Relaxed structures: RaI4

In RaI4, one I atom in 24 (site 2 of 4) was replaced by S, Br or Te. All runs used one cell of 30 atoms, in which the atoms and the lattice relaxed.

S substituting for I (site 2 of 4) in RaI4 (P-1), 1 in 24, spin-polarized, relaxed in r2SCAN:
30
Lattice="-6.3916 8.7141 0.141 4.7678 5.4387 8.7032 6.9318 3.5141 -8.6453" pbc="T T T"
I 4.08 6.43 -7.104
I 1.768 7.41 -5.259
Ra 1.542 12.635 -5.337
I 4.785 4.964 -3.256
I 4.465 13.648 -3.193
Ra 4.507 8.565 -3.027
Ra -1.414 8.519 -2.936
I 7.635 10.276 -2.713
I 1.924 1.629 -2.58
I 1.579 10.451 -2.503
I 2.137 14.745 -1.393
I 2.441 5.879 -1.332
I -0.666 1.99 0.012
I 6.361 6.954 0.024
I 5.033 10.788 0.077
I 5.918 15.766 0.191
I 0.247 6.616 0.28
I -1.099 10.507 0.251
I 2.912 3.255 1.569
I 2.814 11.762 1.554
I 3.763 7.352 2.624
I -2.339 7.156 2.697
I 3.348 16.09 2.827
Ra 0.665 9.155 3.224
Ra 6.74 9.252 3.268
S 1.446 3.714 3.402
I 0.588 12.805 3.408
Ra 3.792 5.047 5.415
I 3.458 10.315 5.47
I 1.19 11.326 7.319

S substituting for I (site 2 of 4) in RaI4 (P-1), 1 in 24, spin-polarized, relaxed in PBEsol:
30
Lattice="-6.1715 8.5274 0.2056 4.6709 5.4416 8.3616 6.7417 3.4034 -8.2087" pbc="T T T"
I 4.134 6.287 -6.697
I 1.727 7.25 -4.921
Ra 1.392 12.586 -4.886
I 4.641 4.672 -2.998
I 4.421 13.318 -2.955
Ra 4.521 8.229 -2.897
Ra -1.231 8.273 -2.701
I 1.88 1.519 -2.407
I 7.503 10.109 -2.376
I 1.711 10.199 -2.325
I 2.031 14.438 -1.282
I 2.264 5.699 -1.096
I -0.454 2.05 -0.101
I 5.096 10.665 0.023
I 6.066 6.746 0.156
I -0.979 10.387 0.303
I 5.692 15.424 0.419
I 0.101 6.422 0.558
I 2.894 11.601 1.51
I 2.924 3.21 1.709
I 3.689 7.29 2.454
I -2.274 7.109 2.587
I 3.319 15.859 2.742
Ra 0.69 9.129 3.196
Ra 6.551 9.215 3.191
S 1.237 3.941 3.305
I 0.688 12.696 3.376
Ra 3.747 4.925 5.137
I 3.491 10.162 5.27
I 1.143 11.174 7.086

Br substituting for I (site 2 of 4) in RaI4 (P-1), 1 in 24, relaxed in r2SCAN:
30
Lattice="-6.1533 8.8151 0.2603 4.74 5.7239 8.981 6.6542 3.4238 -8.6104" pbc="T T T"
I 4.074 6.434 -6.989
I 1.708 7.504 -5.117
Ra 1.436 12.913 -4.953
I 4.57 4.861 -3.127
Ra 4.68 8.434 -3.113
Ra -1.312 8.377 -3.023
I 4.351 13.736 -2.846
I 1.816 1.446 -2.604
I 7.495 10.523 -2.268
I 1.544 10.43 -2.161
I 2.301 6.046 -1.196
I 2.038 14.868 -0.957
I -0.47 2.064 0.055
I -0.781 11.025 0.212
I 6.06 7.025 0.301
I 5.095 11.005 0.323
I 0.17 6.925 0.386
I 5.722 16.004 0.604
I 3.272 3.053 1.57
I 2.959 11.941 1.866
I 3.64 7.539 2.835
I -2.259 7.473 2.851
I 3.347 16.5 3.213
Ra 0.692 9.453 3.59
Br 0.91 4.018 3.672
Ra 6.507 9.602 3.656
I 0.654 13.06 3.743
Ra 3.685 5.076 5.473
I 3.514 10.495 5.782
I 1.196 11.616 7.689

Br substituting for I (site 2 of 4) in RaI4 (P-1), 1 in 24, relaxed in PBEsol:
30
Lattice="-6.1487 8.6511 0.1618 4.6459 5.4684 8.4869 6.5791 3.3966 -8.247" pbc="T T T"
I 4.017 6.309 -6.772
I 1.649 7.386 -4.975
Ra 1.346 12.662 -4.923
I 4.514 4.738 -3.039
Ra 4.554 8.249 -2.995
Ra -1.323 8.215 -2.91
I 4.22 13.412 -2.851
I 1.837 1.457 -2.463
I 7.377 10.274 -2.263
I 1.506 10.231 -2.173
I 2.239 5.903 -1.207
I 1.909 14.539 -1.056
I -0.422 2.009 -0.094
I 5.021 10.725 0.084
I -0.807 10.781 0.065
I 5.885 6.812 0.294
I 0.072 6.756 0.359
I 5.507 15.583 0.486
I 3.199 2.975 1.493
I 2.856 11.629 1.626
I -2.307 7.263 2.613
I 3.525 7.301 2.606
I 3.179 16.041 2.849
Ra 0.608 9.223 3.283
Ra 6.381 9.315 3.31
Br 0.903 3.902 3.415
I 0.561 12.752 3.433
Ra 3.631 4.873 5.225
I 3.414 10.159 5.397
I 1.094 11.268 7.213

Te substituting for I (site 2 of 4) in RaI4 (P-1), 1 in 24, spin-polarized, relaxed in r2SCAN (doubtful: the cells may differ in a second way, such as a distortion that only some of them made, so their differences needn't come from the stated change):
30
Lattice="-6.8189 8.6842 0.4302 4.6656 5.3927 8.8543 7.4065 3.2245 -8.9771" pbc="T T T"
I 4.405 6.166 -7.241
Ra 1.737 11.939 -5.685
I 2.194 7.184 -5.518
I 4.751 4.785 -3.215
I 3.99 13.602 -3.048
Ra 4.627 8.414 -2.899
I 2.075 1.482 -2.808
I 7.777 10.122 -2.836
Ra -1.628 8.451 -2.682
I 1.57 10.091 -2.643
I 8.645 5.896 -1.604
I 2.501 5.667 -1.426
I 6.467 6.827 0.01
I 5.978 15.379 0.077
I -0.753 1.918 0.196
I 0.268 6.491 0.227
I 5.035 10.593 0.176
I -1.222 10.357 0.304
I 3.166 2.879 1.598
I 2.802 11.606 1.746
I 3.768 7.247 2.862
I -2.51 7.15 3.065
Ra 0.61 8.929 3.102
Ra 6.941 8.916 3.113
I 3.177 15.838 3.14
Te 1.256 3.69 3.442
I 0.572 12.568 3.498
I 3.046 10.143 5.801
Ra 3.54 5.363 5.924
I 0.831 11.144 7.506

Te substituting for I (site 2 of 4) in RaI4 (P-1), 1 in 24, spin-polarized, relaxed in PBEsol:
30
Lattice="-6.1841 8.4908 0.1606 4.6915 5.3809 8.4145 6.8202 3.4821 -8.3618" pbc="T T T"
I 4.083 6.305 -6.904
Ra 1.556 12.446 -5.158
I 1.803 7.275 -5.066
I 4.706 4.752 -3.143
I 4.479 13.436 -3.086
Ra -1.25 8.312 -2.932
Ra 4.52 8.283 -2.886
I 1.959 1.644 -2.462
I 1.71 10.243 -2.489
I 7.522 10.183 -2.397
I 2.126 14.512 -1.406
I 2.382 5.676 -1.197
I -0.53 2.006 -0.101
I 5.08 10.703 -0.024
I 6.155 6.798 0.097
I -0.926 10.054 0.205
I 5.869 15.433 0.287
I 0.236 6.322 0.515
I 2.854 11.567 1.476
I 2.965 3.008 1.579
I 3.753 7.252 2.492
I 3.393 15.805 2.596
I -2.179 6.957 2.669
Ra 6.638 9.162 3.106
Te 1.044 4.213 3.196
Ra 0.718 9.046 3.209
I 0.611 12.61 3.339
Ra 3.836 5.033 5.326
I 3.538 10.129 5.265
I 1.264 11.143 7.096
